Relaxed structures from a DFT study of a kink in the step along [001] on the (110) surface of Mo (Im-3m); unreconstructed, from the vicinal (14 7 -1) surface with kinks 10.9 Å apart and terraces 6.6 Å wide

They can include metastable forms, forms that only their symmetry keeps from distorting, and reference structures, such as a clean host or a free molecule. Many lattices were held, and may come from another functional.

A slab (59 Mo atoms), relaxed in PBEsol:
59
Lattice="11.1692 0 0 1.314 6.8699 0 0 0 23.6" pbc="T T F"
Mo 3.514 3.675 6.258
Mo 11.627 4.304 6.42
Mo 8.557 4.9 6.617
Mo 5.428 5.35 6.761
Mo 2.393 5.924 6.887
Mo 10.503 6.484 7.064
Mo 6.133 0.209 7.257
Mo 3.076 0.768 7.433
Mo 11.179 1.375 7.638
Mo 8.069 1.946 7.846
Mo 5.024 2.598 7.986
Mo 1.974 3.183 8.172
Mo 10.076 3.761 8.362
Mo 7.009 4.346 8.587
Mo 3.952 4.961 8.841
Mo 12.049 5.544 9.035
Mo 8.987 6.131 9.232
Mo 5.925 6.716 9.403
Mo 1.531 0.446 9.59
Mo 9.638 1.028 9.773
Mo 6.584 1.605 9.986
Mo 3.518 2.186 10.197
Mo 11.609 2.778 10.412
Mo 8.547 3.372 10.608
Mo 5.482 3.951 10.807
Mo 2.412 4.536 11.024
Mo 10.517 5.122 11.206
Mo 7.451 5.701 11.408
Mo 4.385 6.283 11.613
Mo 0 0 11.8
Mo 8.099 0.587 11.987
Mo 5.033 1.169 12.192
Mo 1.966 1.748 12.394
Mo 10.072 2.334 12.576
Mo 7.001 2.919 12.793
Mo 3.936 3.498 12.992
Mo 0.874 4.092 13.188
Mo 8.965 4.684 13.403
Mo 5.9 5.265 13.614
Mo 2.845 5.842 13.827
Mo 10.952 6.424 14.01
Mo 6.559 0.154 14.197
Mo 3.497 0.739 14.368
Mo 0.434 1.326 14.565
Mo 8.531 1.909 14.759
Mo 5.474 2.524 15.013
Mo 2.408 3.109 15.238
Mo 10.509 3.687 15.428
Mo 7.459 4.272 15.614
Mo 4.414 4.924 15.754
Mo 1.304 5.495 15.962
Mo 9.407 6.102 16.167
Mo 6.35 6.661 16.343
Mo 1.98 0.385 16.536
Mo 10.09 0.946 16.713
Mo 7.055 1.52 16.839
Mo 3.926 1.97 16.983
Mo 0.856 2.566 17.18
Mo 8.97 3.195 17.342

A slab (45 Mo atoms), relaxed in PBEsol:
45
Lattice="11.1692 0 0 1.314 6.8699 0 0 0 20.8" pbc="T T F"
Mo 3.086 0.916 6.256
Mo 11.178 1.53 6.415
Mo 8.102 2.148 6.6
Mo 4.988 2.567 6.754
Mo 1.945 3.157 6.891
Mo 10.062 3.712 7.058
Mo 7.003 4.308 7.25
Mo 3.94 4.871 7.42
Mo 12.042 5.49 7.623
Mo 8.951 6.071 7.838
Mo 5.897 6.707 7.988
Mo 1.536 0.417 8.182
Mo 9.643 0.999 8.367
Mo 6.58 1.579 8.597
Mo 3.522 2.183 8.849
Mo 11.614 2.771 9.035
Mo 8.55 3.356 9.223
Mo 5.486 3.942 9.4
Mo 2.412 4.54 9.585
Mo 10.512 5.129 9.764
Mo 7.449 5.703 9.98
Mo 4.388 6.278 10.191
Mo 0 0 10.4
Mo 8.095 0.592 10.609
Mo 5.034 1.167 10.82
Mo 1.972 1.741 11.036
Mo 10.071 2.33 11.215
Mo 6.997 2.927 11.4
Mo 3.933 3.514 11.577
Mo 0.869 4.099 11.765
Mo 8.961 4.687 11.951
Mo 5.903 5.291 12.203
Mo 2.84 5.871 12.433
Mo 10.948 6.453 12.618
Mo 6.586 0.162 12.812
Mo 3.532 0.799 12.962
Mo 0.441 1.38 13.177
Mo 8.544 1.999 13.38
Mo 5.481 2.562 13.55
Mo 2.421 3.158 13.742
Mo 10.538 3.713 13.909
Mo 7.496 4.303 14.046
Mo 4.381 4.722 14.2
Mo 1.305 5.339 14.385
Mo 9.397 5.954 14.544
